Relaxed structures from a DFT study of these cases:
- interstitial Cl in Al2Ti (Cmmm)
- off-center Cl on Ti's site in Al2Ti (Cmmm)
- off-center Cl on Al's site in Al2Ti (Cmmm)

They can include metastable forms and reference structures, such as a clean host or a free molecule. Learned potentials proposed many of the starting structures, and made any amorphous part.

A periodic cell (Al144ClTi72), relaxed in r2SCAN:
217
Lattice="-11.747 0 11.9692 11.747 0 11.9692 -11.747 12.0779 0" pbc="T T T"
Cl -9.789 9.963 0.673
Al -1.972 2.094 2
Al -3.918 3.96 1.994
Al -5.867 6.033 2.004
Al -11.789 12.075 2.038
Al -7.803 8.092 2.093
Al -9.789 9.945 2.819
Al -2.006 0.051 4.004
Ti -3.936 1.906 3.996
Ti -0.015 1.914 4.003
Ti -5.863 4.139 3.995
Ti -1.956 4.153 3.99
Al -7.801 5.999 4.007
Al -3.905 6.03 3.992
Ti -5.834 7.909 4.019
Al 1.958 0.081 4.055
Ti -9.789 7.786 4.074
Ti -11.922 10.22 4.097
Ti -7.657 10.22 4.097
Al -3.928 0.012 5.988
Al -0.022 0.031 6.007
Al 3.938 0.031 6.007
Al -5.873 2.086 5.986
Al -1.966 2.101 5.995
Al 1.958 2.107 6.001
Al -7.828 3.944 5.992
Al -3.913 3.96 5.991
Al -0.002 3.964 5.989
Al -9.789 5.994 6.014
Al -5.861 6.025 5.998
Al -1.953 6.037 5.983
Al -11.772 8.107 5.995
Al -7.806 8.107 5.995
Al -3.9 8.112 5.993
Al -13.752 9.997 6.024
Al -9.789 9.971 5.952
Al -5.826 9.997 6.024
Al -5.861 0.012 7.959
Al -1.961 0.008 7.99
Al 1.958 0.001 7.973
Al 5.877 0.008 7.99
Ti -7.822 1.891 7.967
Ti -3.912 1.902 7.981
Ti -0.002 1.895 7.987
Ti 3.918 1.895 7.987
Ti -9.789 4.146 7.986
Ti -5.868 4.149 7.986
Ti 1.958 4.149 7.976
Ti -1.957 4.152 7.983
Al -11.751 6.033 7.988
Al -7.827 6.033 7.988
Al -3.912 6.035 7.985
Al -0.002 6.036 7.971
Ti -13.711 7.92 7.985
Ti -9.789 7.923 7.96
Ti -5.867 7.92 7.985
Ti -1.957 7.92 7.967
Ti -15.666 10.192 7.977
Ti -11.749 10.189 7.959
Ti -7.83 10.189 7.959
Ti -3.913 10.192 7.977
Al -7.8 0.016 9.933
Al -9.789 2.115 9.937
Al 1.958 6.01 9.948
Al -17.58 9.997 9.924
Al -1.999 9.997 9.924
Al -3.902 0.009 9.969
Al 7.818 0.009 9.969
Al -5.864 2.097 9.969
Al -1.953 2.086 9.973
Al 1.958 2.081 9.974
Al 5.868 2.086 9.973
Al -11.754 3.957 9.977
Al -7.825 3.957 9.977
Al -3.912 3.962 9.976
Al 0.001 3.951 9.974
Al 3.915 3.951 9.974
Al -13.706 6.039 9.979
Al -9.789 6.04 9.976
Al -5.872 6.039 9.979
Al -1.957 6.041 9.974
Al -15.66 8.117 9.972
Al -11.746 8.123 9.969
Al -7.833 8.123 9.969
Al -3.918 8.117 9.972
Al -0.006 8.127 9.96
Al -13.705 9.992 9.971
Al -9.789 9.991 9.962
Al -5.873 9.992 9.971
Al -11.743 12.072 9.972
Al -7.835 12.072 9.972
Al -9.789 0.141 11.793
Ti 1.958 7.8 11.893
Ti -19.391 10.24 11.853
Ti -0.188 10.24 11.853
Al -5.82 0.052 11.963
Al 9.735 0.052 11.963
Ti -11.764 1.881 11.973
Ti -7.814 1.881 11.973
Ti -3.894 1.904 11.965
Ti 0.003 1.887 11.969
Ti 3.913 1.887 11.969
Ti 7.809 1.904 11.965
Ti -9.789 4.135 11.972
Ti -1.961 4.146 11.967
Ti 1.958 4.149 11.974
Ti 5.876 4.146 11.967
Ti -13.706 4.152 11.971
Ti -5.872 4.152 11.971
Al -15.664 6.043 11.971
Al -11.746 6.038 11.969
Al -7.833 6.038 11.969
Al -3.915 6.043 11.971
Al -0.019 6.014 11.971
Al 3.935 6.014 11.971
Ti -17.633 7.932 11.969
Ti -13.705 7.931 11.968
Ti -9.789 7.928 11.968
Ti -5.874 7.931 11.968
Ti -1.945 7.932 11.969
Ti -15.673 10.196 11.969
Ti -11.745 10.184 11.967
Ti -7.833 10.184 11.967
Ti -3.906 10.196 11.969
Al -13.698 12.076 11.967
Al -9.789 12.073 11.966
Al -5.88 12.076 11.967
Al -3.898 0.013 13.965
Al 7.813 0.013 13.965
Al -9.789 2.06 13.981
Al -5.859 2.094 13.969
Al -1.951 2.084 13.963
Al 1.958 2.08 13.963
Al 5.866 2.084 13.963
Al -0.002 3.948 13.968
Al 3.917 3.948 13.968
Al -11.745 3.953 13.966
Al -7.833 3.953 13.966
Al -3.914 3.96 13.964
Al -13.701 6.041 13.962
Al -9.789 6.035 13.959
Al -5.877 6.041 13.962
Al -1.964 6.033 13.973
Al 1.958 6.025 13.974
Al -15.659 8.123 13.964
Al -11.748 8.122 13.961
Al -7.831 8.122 13.961
Al -3.919 8.123 13.964
Al -17.608 10 13.975
Al -13.704 9.994 13.962
Al -9.789 9.992 13.96
Al -5.874 9.994 13.962
Al -1.97 10 13.975
Al -19.537 12.075 14.007
Al -11.744 12.075 13.961
Al -7.834 12.075 13.961
Al -0.028 8.092 14.062
Ti -9.789 7.927 15.95
Al -1.952 0.002 15.954
Al 5.868 0.002 15.954
Al -5.826 0.051 15.973
Ti -7.816 1.914 15.972
Ti -3.896 1.906 15.965
Ti 0.003 1.887 15.958
Ti 3.913 1.887 15.958
Ti -1.969 4.139 15.964
Ti 1.958 4.139 15.962
Ti -9.789 4.156 15.962
Ti -5.875 4.153 15.959
Al -11.747 6.041 15.953
Al -7.831 6.041 15.953
Al -3.926 6.03 15.961
Al -0.03 5.999 15.976
Ti -13.705 7.928 15.956
Ti -5.873 7.928 15.956
Ti -1.997 7.909 15.988
Ti -15.661 10.196 15.961
Ti -11.748 10.186 15.952
Ti -7.831 10.186 15.952
Ti -3.917 10.196 15.961
Al -9.789 12.074 15.953
Al -0.001 0.001 17.941
Al 3.917 0.001 17.941
Al -9.789 6.04 17.948
Al -11.746 8.12 17.945
Al -7.832 8.12 17.945
Al -13.706 9.994 17.946
Al -9.789 9.992 17.941
Al -5.872 9.994 17.946
Al -3.904 0.012 17.957
Al -5.865 2.101 17.965
Al -1.959 2.086 17.956
Al 1.958 2.082 17.952
Al -0.004 3.944 17.962
Al -7.829 3.964 17.958
Al -3.918 3.96 17.96
Al -5.878 6.037 17.952
Al -1.971 6.025 17.967
Al -3.931 8.112 17.963
Al -1.97 0.012 19.928
Al 1.958 0.009 19.921
Ti -3.919 1.902 19.95
Ti -0.01 1.891 19.936
Al -7.83 6.036 19.941
Ti -9.789 7.919 19.932
Ti -5.874 7.92 19.936
Ti -11.767 10.193 19.916
Ti -7.812 10.193 19.916
Ti -1.963 4.149 19.955
Ti -5.874 4.152 19.952
Al -3.92 6.035 19.954
Al -9.789 10.007 21.792
Al -0.031 0.016 21.902
Al -1.967 2.097 21.938
Al -3.92 3.962 21.945
Al -5.874 6.041 21.943
Al -7.825 8.127 21.929

A periodic cell (Al144ClTi71), relaxed in r2SCAN:
216
Lattice="-11.747 0 11.9692 11.747 0 11.9692 -11.747 12.0779 0" pbc="T T T"
Al -0.013 0.005 1.987
Al -1.964 2.084 1.996
Al -3.915 3.954 1.996
Al -5.863 6.039 1.995
Al -7.777 8.08 2.05
Al -9.789 10.082 2.122
Al -1.961 -0.001 3.988
Al 1.958 0.017 4.008
Ti -3.919 1.89 3.992
Ti -0.005 1.892 3.988
Ti -5.88 4.149 3.984
Ti -1.954 4.144 3.987
Al -7.829 6.037 3.993
Al -3.908 6.026 3.991
Ti -9.789 7.926 3.997
Ti -5.842 7.918 4.016
Ti -11.752 10.18 3.973
Ti -7.826 10.18 3.973
Al -3.916 -0.001 5.985
Al -5.874 2.084 5.985
Al -1.957 2.084 5.984
Al 1.958 2.084 5.983
Al -3.916 3.95 5.985
Al -7.831 3.953 5.986
Al -0.001 3.953 5.984
Al -9.789 6.033 5.985
Al -5.874 6.028 5.988
Al -1.957 6.028 5.981
Al -11.752 8.122 5.985
Al -7.826 8.122 5.985
Al -3.916 8.118 5.985
Al -13.705 9.995 5.986
Al -9.789 9.989 5.982
Al -5.874 9.995 5.986
Al -11.747 12.075 5.982
Al -7.831 12.075 5.982
Al -5.87 -0.001 7.981
Al -1.955 0.001 7.979
Al 1.958 0 7.976
Al 5.871 0.001 7.979
Ti -7.826 1.892 7.981
Ti -3.912 1.89 7.977
Ti 0.003 1.889 7.976
Ti 3.913 1.889 7.976
Ti -9.789 4.149 7.98
Ti -5.877 4.144 7.982
Ti -1.951 4.149 7.985
Ti 1.958 4.143 7.975
Al -11.746 6.037 7.98
Al -7.832 6.037 7.98
Al -3.923 6.026 7.978
Al -0.002 6.037 7.976
Ti -13.704 7.928 7.975
Ti -9.789 7.928 7.975
Ti -5.874 7.928 7.975
Ti -1.99 7.918 7.953
Ti -15.66 10.19 7.98
Ti -11.745 10.188 7.981
Ti -7.833 10.188 7.981
Ti -3.918 10.19 7.98
Al -0.054 8.08 9.919
Al -7.818 0.005 9.982
Al -3.909 0.002 9.972
Al 0.003 0.004 9.975
Al 3.912 0.004 9.975
Al 7.824 0.002 9.972
Al -9.789 2.083 9.976
Al -5.868 2.084 9.974
Al -1.951 2.087 9.972
Al 1.958 2.095 9.974
Al 5.867 2.087 9.972
Al -11.745 3.955 9.975
Al -7.833 3.955 9.975
Al -3.916 3.954 9.973
Al 0.006 3.971 9.98
Al 3.91 3.971 9.98
Al -13.7 6.037 9.973
Al -9.789 6.04 9.974
Al -5.878 6.037 9.973
Al -1.968 6.039 9.975
Al 1.958 6.085 10.002
Al -15.654 8.119 9.967
Al -11.746 8.122 9.973
Al -7.833 8.122 9.973
Al -3.925 8.119 9.967
Al -17.611 9.989 9.977
Al -13.701 9.995 9.974
Al -9.789 9.994 9.975
Al -5.878 9.995 9.974
Al -1.968 9.989 9.977
Al -9.789 0.027 11.969
Al -5.847 0.02 11.969
Al -1.954 0.003 11.969
Al 1.958 0.007 11.969
Al 5.869 0.003 11.969
Al 9.763 0.02 11.969
Ti -11.755 1.889 11.969
Ti -7.823 1.889 11.969
Ti -3.905 1.898 11.969
Ti 0 1.899 11.969
Ti 3.916 1.899 11.969
Ti 7.821 1.898 11.969
Ti -13.703 4.149 11.969
Ti -5.875 4.149 11.969
Ti -1.968 4.143 11.969
Ti 5.884 4.143 11.969
Ti -9.789 4.152 11.969
Ti 1.958 4.173 11.969
Al -15.656 6.034 11.969
Al -11.746 6.04 11.969
Al -7.833 6.04 11.969
Al -3.922 6.034 11.969
Al 0.014 6.094 11.969
Al 3.901 6.094 11.969
Ti -17.588 7.922 11.969
Ti -13.704 7.927 11.969
Ti -9.789 7.929 11.969
Ti -5.874 7.927 11.969
Ti -1.991 7.922 11.969
Cl 1.958 8.714 11.969
Ti -19.552 10.189 11.969
Ti -15.659 10.192 11.969
Ti -11.744 10.19 11.969
Ti -7.834 10.19 11.969
Ti -3.919 10.192 11.969
Ti -0.027 10.189 11.969
Al 1.958 6.085 13.936
Al -7.818 0.005 13.957
Al -3.909 0.002 13.966
Al 0.003 0.004 13.964
Al 3.912 0.004 13.964
Al 7.824 0.002 13.966
Al -9.789 2.083 13.962
Al -5.868 2.084 13.965
Al -1.951 2.087 13.967
Al 1.958 2.095 13.965
Al 5.867 2.087 13.967
Al -11.745 3.955 13.963
Al -7.833 3.955 13.963
Al -3.916 3.954 13.966
Al 0.006 3.971 13.958
Al 3.91 3.971 13.958
Al -13.7 6.037 13.965
Al -9.789 6.04 13.964
Al -5.878 6.037 13.965
Al -1.968 6.039 13.964
Al -15.654 8.119 13.972
Al -11.746 8.122 13.965
Al -7.833 8.122 13.965
Al -3.925 8.119 13.972
Al -0.054 8.08 14.02
Al -17.611 9.989 13.962
Al -13.701 9.995 13.964
Al -9.789 9.994 13.964
Al -5.878 9.995 13.964
Al -1.968 9.989 13.962
Al -5.87 -0.001 15.957
Al -1.955 0.001 15.959
Al 1.958 0 15.963
Al 5.871 0.001 15.959
Ti -7.826 1.892 15.957
Ti -3.912 1.89 15.961
Ti 0.003 1.889 15.962
Ti 3.913 1.889 15.962
Ti -9.789 4.149 15.959
Ti -5.877 4.144 15.956
Ti -1.951 4.149 15.953
Ti 1.958 4.143 15.964
Al -11.746 6.037 15.959
Al -7.832 6.037 15.959
Al -3.923 6.026 15.96
Al -0.002 6.037 15.962
Ti -13.704 7.928 15.963
Ti -9.789 7.928 15.964
Ti -5.874 7.928 15.963
Ti -1.99 7.918 15.986
Ti -15.66 10.19 15.959
Ti -11.745 10.188 15.957
Ti -7.833 10.188 15.957
Ti -3.918 10.19 15.959
Al -3.916 -0.001 17.954
Al -5.874 2.084 17.953
Al -1.957 2.084 17.954
Al 1.958 2.084 17.955
Al -3.916 3.95 17.954
Al -7.831 3.953 17.953
Al -0.001 3.953 17.955
Al -9.789 6.033 17.953
Al -5.874 6.028 17.95
Al -1.957 6.028 17.957
Al -11.752 8.122 17.953
Al -7.826 8.122 17.953
Al -3.916 8.118 17.954
Al -13.705 9.995 17.952
Al -9.789 9.989 17.956
Al -5.874 9.995 17.952
Al -11.747 12.075 17.956
Al -7.831 12.075 17.956
Al 1.958 0.017 19.931
Ti -3.919 1.89 19.946
Al -7.829 6.037 19.946
Al -3.908 6.026 19.947
Ti -9.789 7.926 19.942
Ti -5.842 7.918 19.922
Al -1.961 -0.001 19.951
Ti -0.005 1.892 19.951
Ti -5.88 4.149 19.955
Ti -1.954 4.144 19.951
Ti -11.752 10.18 19.966
Ti -7.826 10.18 19.966
Al -9.789 10.082 21.816
Al -1.964 2.084 21.943
Al -3.915 3.954 21.942
Al -5.863 6.039 21.944
Al -7.777 8.08 21.888
Al -0.013 0.005 21.951

A periodic cell (Al143ClTi72), relaxed in r2SCAN:
216
Lattice="-11.747 0 11.9692 11.747 0 11.9692 -11.747 12.0779 0" pbc="T T T"
Al -1.95 2.097 1.993
Al -3.911 3.954 1.99
Al -5.873 6.036 1.993
Al -7.824 8.107 2.004
Al -0.1 0 2.1
Al -9.789 9.878 2.117
Al -1.98 0 4.03
Al 1.958 0 3.987
Ti -3.92 1.894 3.992
Ti -0.003 1.892 4.002
Ti -5.867 4.147 3.985
Ti -1.959 4.153 3.991
Al -7.824 6.027 3.991
Al -3.916 6.039 3.989
Ti -9.789 7.888 4.017
Ti -5.872 7.925 3.991
Ti -11.75 10.186 4.002
Ti -7.829 10.186 4.002
Al -3.922 0 5.989
Al 0.006 0 5.995
Al 3.91 0 5.995
Al -5.871 2.085 5.98
Al -1.959 2.085 5.989
Al 1.958 2.091 5.99
Al -7.828 3.955 5.979
Al -3.915 3.958 5.987
Al -0.004 3.961 5.992
Al -9.789 6.03 5.989
Al -5.87 6.037 5.986
Al -1.961 6.041 5.986
Al -11.751 8.117 5.992
Al -7.827 8.117 5.992
Al -3.916 8.12 5.987
Al -13.706 9.993 5.989
Al -9.789 9.987 5.99
Al -5.872 9.993 5.989
Ti -7.827 1.895 7.947
Al -5.874 0 7.975
Al -1.961 0 7.982
Al 1.958 0 7.988
Al 5.877 0 7.982
Ti -3.919 1.89 7.979
Ti -0.001 1.89 7.985
Ti 3.917 1.89 7.985
Ti -5.874 4.148 7.98
Ti -9.789 4.153 7.972
Ti -1.961 4.151 7.984
Ti 1.958 4.152 7.979
Al -11.749 6.038 7.982
Al -7.829 6.038 7.982
Al -3.916 6.039 7.984
Al -0.002 6.04 7.982
Ti -13.708 7.927 7.984
Ti -9.789 7.926 7.979
Ti -5.871 7.927 7.984
Ti -1.958 7.93 7.98
Ti -15.666 10.188 7.979
Ti -11.748 10.187 7.985
Ti -7.83 10.187 7.985
Ti -3.913 10.188 7.979
Al -7.829 0 9.912
Al -9.789 2.109 9.899
Al -3.929 0 9.974
Al -0.005 0 9.977
Al 3.92 0 9.977
Al 7.844 0 9.974
Al -5.894 2.082 9.977
Al -1.964 2.083 9.977
Al 1.958 2.085 9.976
Al 5.879 2.083 9.977
Al -11.746 3.951 9.973
Al -7.832 3.951 9.973
Al -3.923 3.951 9.979
Al -0.001 3.956 9.976
Al 3.916 3.956 9.976
Al -13.704 6.037 9.977
Al -9.789 6.036 9.977
Al -5.874 6.037 9.977
Al -1.957 6.041 9.977
Al 1.958 6.042 9.977
Al -15.67 8.127 9.979
Al -11.748 8.122 9.976
Al -7.831 8.122 9.976
Al -3.908 8.127 9.979
Al 0.001 8.127 9.973
Al -17.641 9.996 9.977
Al -13.711 9.994 9.977
Al -9.789 9.993 9.976
Al -5.868 9.994 9.977
Al -1.937 9.996 9.977
Al -5.901 0 11.96
Al -1.968 0 11.969
Al 1.958 0 11.968
Al 5.884 0 11.969
Al 9.816 0 11.96
Ti -11.661 1.826 11.973
Ti -7.917 1.826 11.973
Ti -3.932 1.885 11.969
Ti -0.003 1.888 11.968
Ti 3.919 1.888 11.968
Ti 7.848 1.885 11.969
Ti -9.789 4.129 11.974
Ti -13.694 4.151 11.972
Ti -5.884 4.151 11.972
Ti -1.961 4.15 11.968
Ti 1.958 4.152 11.97
Ti 5.876 4.15 11.968
Al -15.663 6.039 11.968
Al -11.743 6.036 11.969
Al -7.835 6.036 11.969
Al -3.916 6.039 11.968
Al 0.004 6.041 11.969
Al 3.912 6.041 11.969
Ti -17.631 7.927 11.972
Ti -13.708 7.927 11.968
Ti -9.789 7.926 11.97
Ti -5.871 7.927 11.968
Ti -1.947 7.927 11.972
Ti 1.958 7.949 11.974
Ti -15.679 10.193 11.969
Ti -11.75 10.19 11.968
Ti -7.828 10.19 11.968
Ti -3.899 10.193 11.969
Ti -19.664 10.252 11.973
Ti 0.086 10.252 11.973
Cl -9.789 0 12.368
Al -3.937 0 13.965
Al -0.002 0 13.959
Al 3.918 0 13.959
Al 7.853 0 13.965
Al -5.882 2.097 13.963
Al -1.964 2.082 13.958
Al 1.958 2.084 13.96
Al 5.879 2.082 13.958
Al -11.755 3.971 13.973
Al -7.824 3.971 13.973
Al -3.92 3.954 13.959
Al -0.002 3.953 13.961
Al 3.918 3.953 13.961
Al -13.706 6.041 13.963
Al -9.789 6.042 13.965
Al -5.873 6.041 13.963
Al -1.959 6.036 13.963
Al 1.958 6.036 13.965
Al -15.667 8.124 13.959
Al -11.749 8.125 13.961
Al -7.829 8.125 13.961
Al -3.911 8.124 13.959
Al -0.008 8.107 13.973
Al -17.629 9.981 13.963
Al -13.711 9.996 13.958
Al -9.789 9.994 13.96
Al -5.868 9.996 13.958
Al -1.95 9.981 13.963
Al -7.731 0 14.07
Al -9.789 2.2 14.087
Al -1.961 0 15.95
Al 1.958 0 15.948
Al 5.877 0 15.95
Al -5.852 0 15.999
Ti -7.829 1.892 15.971
Ti -3.911 1.894 15.961
Ti -0.004 1.891 15.953
Ti 3.92 1.891 15.953
Ti -1.965 4.147 15.954
Ti 1.958 4.145 15.956
Ti -9.789 4.19 15.986
Ti -5.872 4.153 15.96
Al -3.916 6.039 15.959
Al -0.007 6.027 15.961
Al -11.754 6.051 15.961
Al -7.824 6.051 15.961
Ti -13.712 7.931 15.954
Ti -9.789 7.933 15.956
Ti -5.867 7.931 15.954
Ti -1.959 7.925 15.96
Ti -15.658 10.184 15.961
Ti -11.751 10.187 15.953
Ti -7.827 10.187 15.953
Ti -3.92 10.184 15.961
Al -0.003 0 17.936
Al 3.918 0 17.936
Al -1.961 2.085 17.949
Al 1.958 2.086 17.938
Al -0.003 3.955 17.948
Al -11.75 8.123 17.948
Al -7.828 8.123 17.948
Al -13.708 9.993 17.949
Al -9.789 9.992 17.938
Al -5.871 9.993 17.949
Al -3.91 0 17.959
Al -5.872 2.085 17.959
Al -7.827 3.961 17.961
Al -3.916 3.958 17.956
Al -9.789 6.047 17.958
Al -5.87 6.041 17.956
Al -1.961 6.037 17.956
Al -3.915 8.12 17.956
Al -1.957 0 19.944
Al 1.958 0 19.918
Ti -3.913 1.89 19.948
Ti -0.004 1.895 19.916
Ti -1.958 4.148 19.949
Ti -9.789 7.925 19.941
Ti -5.874 7.93 19.949
Ti -11.751 10.183 19.916
Ti -7.827 10.183 19.916
Ti -5.871 4.151 19.954
Al -7.829 6.04 19.951
Al -3.916 6.039 19.953
Al -0.002 0 21.881
Al -1.937 2.082 21.946
Al -3.908 3.951 21.948
Al -5.874 6.041 21.947
Al -7.832 8.127 21.942
Al -9.789 9.969 21.868

A periodic cell (Al143ClTi72), relaxed in r2SCAN:
216
Lattice="-11.747 0 11.9692 11.747 0 11.9692 -11.747 12.0779 0" pbc="T T T"
Cl 0 0.749 1.995
Al -2.042 2.21 1.995
Al -3.951 3.999 1.995
Al -5.884 6.043 1.995
Al -7.848 8.127 1.995
Al -9.813 9.996 1.995
Ti -3.897 1.886 3.986
Ti -5.882 4.152 3.995
Ti -1.944 4.151 3.996
Al -7.837 6.038 3.991
Al -3.919 6.044 3.99
Ti -9.799 7.918 4.002
Ti -5.881 7.93 3.985
Ti -11.747 10.125 4.011
Ti -7.834 10.18 3.989
Ti 0 1.941 4.098
Al -13.732 12.049 4.069
Al -9.763 12.049 4.069
Al -5.868 2.083 5.98
Al -1.976 2.096 6.01
Al 1.976 2.096 6.01
Al -7.83 3.953 5.984
Al -3.919 3.957 5.986
Al 0 3.98 6.009
Al -9.788 6.033 5.988
Al -5.876 6.04 5.983
Al -1.96 6.044 5.987
Al -11.747 8.105 6.003
Al -7.827 8.117 5.989
Al -3.92 8.123 5.983
Al -13.713 9.976 6.001
Al -9.781 9.976 6.001
Al -5.877 9.992 5.983
Al -15.671 12.073 5.995
Al -11.747 12.057 5.98
Al -7.823 12.073 5.995
Al -5.874 -0.001 7.979
Al 5.874 -0.001 7.979
Ti -7.826 1.888 7.971
Ti -3.921 1.888 7.988
Ti 0 1.881 7.96
Ti 3.921 1.888 7.988
Ti -5.874 4.15 7.979
Ti -9.781 4.153 7.972
Ti -1.966 4.153 7.987
Ti 1.966 4.153 7.987
Al -11.747 6.04 7.979
Al -7.828 6.039 7.981
Al -3.919 6.039 7.978
Al 0 6.04 7.98
Ti -13.711 7.925 7.983
Ti -9.783 7.925 7.983
Ti -5.874 7.926 7.979
Ti -1.964 7.925 7.976
Ti -15.671 10.185 7.99
Ti -11.747 10.187 7.976
Ti -7.823 10.185 7.99
Ti -3.924 10.185 7.969
Al -13.71 12.074 7.982
Al -9.784 12.074 7.982
Al -9.771 2.096 9.949
Al -3.92 0 9.979
Al 0 0 9.973
Al 3.92 0 9.979
Al -5.879 2.083 9.979
Al -1.957 2.08 9.973
Al 1.957 2.08 9.973
Al 5.879 2.083 9.979
Al 0 3.949 9.97
Al -11.747 3.98 9.95
Al -7.828 3.957 9.973
Al -3.917 3.953 9.975
Al 3.917 3.953 9.975
Al -13.707 6.044 9.972
Al -9.787 6.044 9.972
Al -5.871 6.04 9.976
Al -1.959 6.033 9.971
Al 1.959 6.033 9.971
Al -15.667 8.123 9.976
Al -11.747 8.127 9.972
Al -7.827 8.123 9.976
Al -3.92 8.117 9.97
Al 0 8.105 9.956
Al -17.624 9.992 9.976
Al -13.706 9.995 9.975
Al -9.788 9.995 9.975
Al -5.87 9.992 9.976
Al -1.966 9.976 9.958
Al -19.57 12.073 9.964
Al -3.924 12.073 9.964
Ti -11.747 1.941 11.861
Ti 0 10.125 11.948
Al -21.51 12.049 11.89
Al -1.984 12.049 11.89
Al -5.882 0 11.977
Al -1.959 0 11.97
Al 1.959 0 11.97
Al 5.882 0 11.977
Ti -7.85 1.886 11.973
Ti -3.92 1.889 11.97
Ti 0 1.886 11.974
Ti 3.92 1.889 11.97
Ti 7.85 1.886 11.973
Ti -1.958 4.142 11.967
Ti 1.958 4.142 11.967
Ti -13.691 4.151 11.963
Ti -9.803 4.151 11.963
Ti -5.865 4.152 11.964
Ti 5.865 4.152 11.964
Al -15.666 6.044 11.969
Al -7.828 6.044 11.969
Al -3.91 6.038 11.968
Al 0 6.026 11.969
Al 3.91 6.038 11.968
Al -11.747 6.057 11.967
Ti -17.628 7.93 11.974
Ti -13.709 7.935 11.968
Ti -9.785 7.935 11.968
Ti -5.866 7.93 11.974
Ti -1.948 7.918 11.957
Ti 1.948 7.918 11.957
Ti -19.581 10.18 11.97
Ti -15.666 10.189 11.968
Ti -11.747 10.19 11.971
Ti -7.828 10.189 11.968
Ti -3.913 10.18 11.97
Al -7.875 -0.001 13.964
Al -3.92 0 13.964
Al 3.92 0 13.964
Al 7.875 -0.001 13.964
Al -5.886 2.083 13.964
Al -1.96 2.079 13.964
Al 1.96 2.079 13.964
Al 5.886 2.083 13.964
Al -9.705 2.21 13.964
Al 0 3.947 13.964
Al -11.747 4.022 13.964
Al -7.796 3.999 13.964
Al -3.915 3.952 13.964
Al 3.915 3.952 13.964
Al -5.864 6.043 13.964
Al -1.951 6.031 13.964
Al 1.951 6.031 13.964
Al -13.706 6.051 13.964
Al -9.788 6.051 13.964
Al -15.668 8.127 13.964
Al -11.747 8.129 13.964
Al -7.826 8.127 13.964
Al -3.899 8.127 13.964
Al 0 8.135 13.964
Al -17.623 9.997 13.964
Al -13.707 9.997 13.964
Al -9.787 9.997 13.964
Al -5.871 9.997 13.964
Al -1.934 9.996 13.964
Al -11.747 12.076 13.964
Al -5.882 0 15.951
Al -1.959 0 15.959
Al 1.959 0 15.959
Al 5.882 0 15.951
Ti -7.85 1.886 15.955
Ti -3.92 1.889 15.959
Ti 0 1.886 15.955
Ti 3.92 1.889 15.959
Ti -1.958 4.142 15.961
Ti 1.958 4.142 15.961
Ti -9.803 4.151 15.965
Ti -5.865 4.152 15.964
Al -7.828 6.044 15.959
Al -3.91 6.038 15.96
Al 0 6.026 15.959
Al -11.747 6.057 15.961
Ti -13.709 7.935 15.96
Ti -9.785 7.935 15.96
Ti -5.866 7.93 15.954
Ti -1.948 7.918 15.972
Ti -15.666 10.189 15.96
Ti -11.747 10.19 15.958
Ti -7.828 10.189 15.96
Ti -3.913 10.18 15.958
Al -3.92 0 17.949
Al 3.92 0 17.949
Al -5.879 2.083 17.95
Al 0 0 17.955
Al -1.957 2.08 17.955
Al 1.957 2.08 17.955
Al 0 3.949 17.958
Al -7.828 3.957 17.955
Al -3.917 3.953 17.953
Al -9.787 6.044 17.956
Al -5.871 6.04 17.953
Al -1.959 6.033 17.958
Al -11.747 8.127 17.956
Al -7.827 8.123 17.952
Al -3.92 8.117 17.958
Al -13.706 9.995 17.953
Al -9.788 9.995 17.953
Al -5.87 9.992 17.952
Ti -3.921 1.888 19.94
Ti -5.874 4.15 19.949
Ti -1.966 4.153 19.942
Al -7.828 6.039 19.948
Al -3.919 6.039 19.95
Ti -9.783 7.925 19.945
Ti -5.874 7.926 19.949
Ti -7.823 10.185 19.938
Al -13.71 12.074 19.947
Al -9.784 12.074 19.947
Ti 0 1.881 19.969
Ti -11.747 10.187 19.952
Al -1.976 2.096 21.919
Al -3.919 3.957 21.942
Al -5.876 6.04 21.945
Al -7.827 8.117 21.94
Al -9.781 9.976 21.927
Al -11.747 12.057 21.948
